Relaxed surfaces of ScTi2N3 (P4/nmm)

Miller indices refer to the conventional cell with roughly a = 3.1 Å, c = 12.9 Å. A slab's termination, or an adsorbate's site, needn't be the most stable one. Unless it was free, the lattice is the bulk crystal's, which may come from another functional.

A (001) slab (6 N, 2 Sc and 4 Ti atoms), relaxed in RPBE:
12
Lattice="3.0854 0 0 0 3.0854 0 0 0 25.6751" pbc="T T F"
N 0.771 0.771 7.481
Sc 2.314 2.314 7.504
Ti 0.771 0.771 9.671
N 2.314 2.314 9.653
N 0.771 0.771 11.776
Ti 2.314 2.314 11.78
Ti 0.771 0.771 13.895
N 2.314 2.314 13.899
N 0.771 0.771 16.022
Ti 2.314 2.314 16.005
Sc 0.771 0.771 18.171
N 2.314 2.314 18.194

A (001) slab with O added as an adsorbate (24 N, 1 O, 8 Sc and 16 Ti atoms), relaxed in RPBE with the first 24 atoms held:
49
Lattice="6.1708 0 0 0 6.1708 0 0 0 25.6751" pbc="T T F"
N 0.771 0.771 6.231
N 3.857 0.771 6.231
N 0.771 3.857 6.231
N 3.857 3.857 6.231
Sc 2.314 2.314 6.254
Sc 5.399 2.314 6.254
Sc 2.314 5.399 6.254
Sc 5.399 5.399 6.254
Ti 0.771 0.771 8.421
Ti 3.857 0.771 8.421
N 2.314 2.314 8.403
N 5.399 2.314 8.403
Ti 0.771 3.857 8.421
Ti 3.857 3.857 8.421
N 2.314 5.399 8.403
N 5.399 5.399 8.403
N 0.771 0.771 10.526
N 3.857 0.771 10.526
Ti 2.314 2.314 10.53
Ti 5.399 2.314 10.53
N 0.771 3.857 10.526
N 3.857 3.857 10.526
Ti 2.314 5.399 10.53
Ti 5.399 5.399 10.53
Ti 0.771 0.785 12.601
Ti 3.857 0.783 12.645
Ti 0.771 3.843 12.601
Ti 3.857 3.845 12.645
N 2.312 2.314 12.678
N 5.401 2.314 12.678
N 2.319 5.399 12.654
N 5.394 5.399 12.654
N 0.771 0.774 14.772
N 3.857 0.797 14.755
Ti 2.232 2.314 14.847
Ti 5.482 2.314 14.847
N 3.857 3.831 14.755
N 0.771 3.854 14.772
Ti 2.243 5.399 14.808
Ti 5.47 5.399 14.808
N 2.395 5.399 16.731
N 5.319 5.399 16.731
Sc 3.857 0.784 16.896
N 2.305 2.314 16.931
N 5.409 2.314 16.931
Sc 3.857 3.844 16.896
Sc 0.771 0.647 17.356
Sc 0.771 3.982 17.356
O 0.771 5.399 18.735

A (001) slab (24 N, 8 Sc and 16 Ti atoms), relaxed in RPBE with the first 24 atoms held:
48
Lattice="6.1708 0 0 0 6.1708 0 0 0 25.6751" pbc="T T F"
N 0.771 0.771 6.231
N 3.857 0.771 6.231
N 0.771 3.857 6.231
N 3.857 3.857 6.231
Sc 2.314 2.314 6.254
Sc 5.399 2.314 6.254
Sc 2.314 5.399 6.254
Sc 5.399 5.399 6.254
Ti 0.771 0.771 8.421
Ti 3.857 0.771 8.421
N 2.314 2.314 8.403
N 5.399 2.314 8.403
Ti 0.771 3.857 8.421
Ti 3.857 3.857 8.421
N 2.314 5.399 8.403
N 5.399 5.399 8.403
N 0.771 0.771 10.526
N 3.857 0.771 10.526
Ti 2.314 2.314 10.53
Ti 5.399 2.314 10.53
N 0.771 3.857 10.526
N 3.857 3.857 10.526
Ti 2.314 5.399 10.53
Ti 5.399 5.399 10.53
Ti 0.771 0.772 12.652
Ti 3.857 0.772 12.651
N 2.314 2.314 12.654
N 5.399 2.314 12.654
Ti 0.771 3.856 12.652
Ti 3.857 3.856 12.651
N 2.314 5.399 12.654
N 5.399 5.399 12.654
N 0.771 0.771 14.778
N 3.857 0.771 14.778
Ti 2.312 2.314 14.761
Ti 5.401 2.314 14.761
N 0.771 3.857 14.778
N 3.857 3.857 14.778
Ti 2.313 5.399 14.763
Ti 5.4 5.399 14.763
Sc 0.771 0.771 16.926
Sc 3.857 0.772 16.924
Sc 0.771 3.857 16.926
Sc 3.857 3.856 16.924
N 2.314 5.399 16.946
N 5.4 5.399 16.946
N 2.314 2.314 16.952
N 5.399 2.314 16.952
